Relaxed structures: P63/mmc Ti2AlN(0001) on P63/mmc C(0001)

9 cells of Ti2AlN(0001) on 13 of C(0001), with [2-1-10] along [7-5-20]; the film is strained by −0.8% and −0.8% in the plane and +0.5% along its normal. The learned potential PET-MAD placed the film on the substrate, for up to three pairs of terminations. DFT then relaxed up to 6 Å on each side of the interface, with the rest of the substrate held and the rest of the film rigid, and the same atoms of each slab alone.

The interface (18 Al, 104 C, 18 N and 36 Ti atoms), relaxed in r2SCAN+rVV10:
176
Lattice="-2.456 8.5078 0 -6.14 -6.3809 0 0 0 38.4" pbc="T T F"
C -6.159 -4.967 7.338
C -4.931 -4.259 7.338
C -4.931 -2.84 7.338
C -6.159 -2.132 7.338
C -3.703 -2.132 7.338
C -6.159 -0.713 7.338
C -3.703 -0.713 7.338
C -1.247 -0.713 7.338
C -7.387 -0.005 7.338
C -4.931 -0.005 7.338
C -2.475 -0.005 7.338
C -0.019 -0.005 7.338
C -7.387 1.413 7.338
C -4.931 1.413 7.338
C -2.475 1.413 7.338
C -6.159 2.122 7.338
C -3.703 2.122 7.338
C -1.247 2.122 7.338
C -6.159 3.54 7.338
C -3.703 3.54 7.338
C -1.247 3.54 7.338
C -4.931 4.249 7.338
C -2.475 4.249 7.338
C -4.931 5.667 7.338
C -2.475 5.667 7.338
C -3.703 6.376 7.338
C -4.918 -4.256 10.842
C -6.146 -3.547 10.842
C -3.69 -3.547 10.842
C -6.146 -2.129 10.842
C -3.69 -2.129 10.842
C -7.374 -1.42 10.842
C -4.918 -1.42 10.842
C -2.462 -1.42 10.842
C -7.374 -0.002 10.842
C -4.918 -0.002 10.842
C -2.462 -0.002 10.842
C -0.006 -0.002 10.842
C -6.146 0.707 10.842
C -3.69 0.707 10.842
C -1.234 0.707 10.842
C -6.146 2.125 10.842
C -3.69 2.125 10.842
C -1.234 2.125 10.842
C -7.374 2.834 10.842
C -4.918 2.834 10.842
C -2.462 2.834 10.842
C -4.918 4.252 10.842
C -2.462 4.252 10.842
C -3.69 4.961 10.842
C -3.69 6.379 10.842
C -2.462 7.088 10.842
C -6.089 -5.098 14.172
C -4.861 -4.392 14.173
C -4.862 -2.972 14.171
C -6.089 -2.264 14.173
C -3.635 -2.263 14.173
C -6.091 -0.844 14.174
C -3.632 -0.842 14.168
C -1.179 -0.841 14.17
C -7.32 -0.139 14.175
C -4.861 -0.139 14.166
C -2.405 -0.133 14.167
C -7.319 1.281 14.173
C -4.861 1.281 14.165
C -2.404 1.287 14.163
C -8.545 1.99 14.172
C -6.09 1.985 14.167
C -3.634 1.989 14.164
C -1.175 1.993 14.167
C -6.091 3.406 14.169
C -3.636 3.41 14.167
C -1.179 3.413 14.168
C -4.865 4.116 14.168
C -2.408 4.117 14.168
C -4.864 5.536 14.169
C -2.41 5.538 14.17
C -3.638 6.246 14.173
C -7.332 -1.467 17.429
C -2.412 -1.431 17.426
C -4.882 -0.032 17.431
C -2.41 -0.035 17.422
C -6.086 0.67 17.414
C -1.172 0.679 17.417
C -6.084 2.098 17.423
C -3.633 2.091 17.445
C -1.166 2.072 17.433
C -7.295 2.798 17.433
C -4.848 4.239 17.433
C -2.401 4.214 17.423
C -3.637 4.929 17.418
C -2.405 7.055 17.406
C -4.842 -4.29 17.532
C -6.079 -3.59 17.517
C -3.625 -3.564 17.518
C -6.101 -2.174 17.534
C -3.641 -2.143 17.529
C -4.876 -1.453 17.514
C -7.322 -0.037 17.52
C -3.641 0.675 17.545
C -8.538 2.089 17.52
C -4.854 2.812 17.549
C -3.635 6.354 17.518
C -2.4 2.792 17.551
Ti -4.861 -2.873 19.505
Ti -2.806 -0.731 19.574
Ti -5.71 -0.018 19.574
Ti -0.773 1.352 19.582
Ti -3.63 2.088 19.601
Ti -6.49 2.779 19.579
Ti -1.608 4.22 19.572
Ti -4.422 4.935 19.579
Ti -2.41 7.055 19.582
N -6.513 -3.35 20.731
N -4.447 -1.216 20.727
N -6.087 4.434 20.733
N -7.325 -0.515 20.779
N -2.4 0.906 20.772
N -5.274 1.598 20.772
N -8.139 2.317 20.783
N -3.237 3.743 20.775
N -4.043 6.574 20.782
Ti -5.279 -4.534 21.911
Ti -3.239 -2.425 21.911
Ti -6.083 -1.715 21.911
Ti -1.185 -0.291 21.936
Ti -4.044 0.412 21.926
Ti -6.914 1.128 21.936
Ti -1.999 2.551 21.928
Ti -4.873 3.255 21.926
Ti -2.817 5.382 21.935
Al -4.867 -2.887 24.17
Al -2.82 -0.76 24.17
Al -5.685 -0.051 24.17
Al -0.773 1.367 24.17
Al -3.639 2.076 24.17
Al -6.504 2.785 24.17
Al -1.592 4.203 24.17
Al -4.457 4.912 24.17
Al -2.41 7.039 24.17
Ti -5.276 -4.54 26.381
Ti -3.23 -2.413 26.381
Ti -6.095 -1.704 26.381
Ti -1.183 -0.286 26.381
Ti -4.048 0.423 26.381
Ti -6.914 1.132 26.381
Ti -2.002 2.55 26.381
Ti -4.867 3.259 26.381
Ti -2.82 5.386 26.381
N -6.504 -3.357 27.553
N -4.457 -1.23 27.553
N -7.322 -0.521 27.553
N -2.41 0.897 27.553
N -5.276 1.606 27.553
N -8.141 2.315 27.553
N -3.229 3.733 27.553
N -6.094 4.442 27.553
N -4.048 6.569 27.553
Ti -4.865 -2.886 28.731
Ti -2.819 -0.759 28.731
Ti -5.684 -0.05 28.731
Ti -0.772 1.368 28.731
Ti -3.637 2.077 28.731
Ti -6.503 2.786 28.731
Ti -1.591 4.204 28.731
Ti -4.456 4.913 28.731
Ti -2.409 7.04 28.731
Al -5.273 -4.54 30.964
Al -3.227 -2.413 30.964
Al -6.092 -1.704 30.964
Al -1.18 -0.286 30.964
Al -4.045 0.423 30.964
Al -6.911 1.132 30.964
Al -1.998 2.55 30.964
Al -4.864 3.259 30.964
Al -2.817 5.386 30.964

The strained slab of P63/mmc Ti2AlN(0001) alone (18 Al, 18 N and 36 Ti atoms), relaxed in r2SCAN+rVV10:
72
Lattice="-2.456 8.5078 0 -6.14 -6.3809 0 0 0 25.6" pbc="T T F"
Ti -4.869 -2.892 7.125
Ti -2.822 -0.765 7.125
Ti -5.687 -0.056 7.125
Ti -0.775 1.362 7.125
Ti -3.641 2.071 7.125
Ti -6.506 2.78 7.125
Ti -1.594 4.198 7.125
Ti -4.459 4.907 7.125
Ti -2.413 7.034 7.125
N -6.504 -3.358 8.269
N -4.458 -1.231 8.269
N -7.323 -0.522 8.269
N -2.411 0.896 8.269
N -5.276 1.605 8.269
N -8.142 2.314 8.269
N -3.23 3.732 8.269
N -6.095 4.441 8.269
N -4.048 6.568 8.269
Ti -5.276 -4.536 9.439
Ti -3.229 -2.409 9.439
Ti -6.094 -1.7 9.439
Ti -1.182 -0.282 9.439
Ti -4.048 0.427 9.439
Ti -6.913 1.136 9.439
Ti -2.001 2.554 9.439
Ti -4.866 3.263 9.439
Ti -2.82 5.39 9.439
Al -4.867 -2.887 11.684
Al -2.821 -0.76 11.684
Al -5.686 -0.051 11.684
Al -0.774 1.367 11.684
Al -3.639 2.076 11.684
Al -6.505 2.785 11.684
Al -1.593 4.203 11.684
Al -4.458 4.911 11.684
Al -2.411 7.038 11.684
Ti -5.277 -4.54 13.895
Ti -3.231 -2.413 13.895
Ti -6.096 -1.704 13.895
Ti -1.184 -0.286 13.895
Ti -4.049 0.423 13.895
Ti -6.915 1.132 13.895
Ti -2.003 2.55 13.895
Ti -4.868 3.259 13.895
Ti -2.821 5.386 13.895
N -6.504 -3.358 15.067
N -4.458 -1.231 15.067
N -7.323 -0.522 15.067
N -2.411 0.896 15.067
N -5.276 1.605 15.067
N -8.142 2.314 15.067
N -3.23 3.732 15.067
N -6.095 4.441 15.067
N -4.048 6.568 15.067
Ti -4.866 -2.886 16.244
Ti -2.82 -0.759 16.244
Ti -5.685 -0.051 16.244
Ti -0.773 1.367 16.244
Ti -3.638 2.076 16.244
Ti -6.504 2.785 16.244
Ti -1.592 4.203 16.244
Ti -4.457 4.912 16.244
Ti -2.41 7.039 16.244
Al -5.274 -4.54 18.478
Al -3.227 -2.413 18.478
Al -6.093 -1.704 18.478
Al -1.181 -0.286 18.478
Al -4.046 0.423 18.478
Al -6.911 1.132 18.478
Al -1.999 2.55 18.478
Al -4.865 3.259 18.478
Al -2.818 5.386 18.478
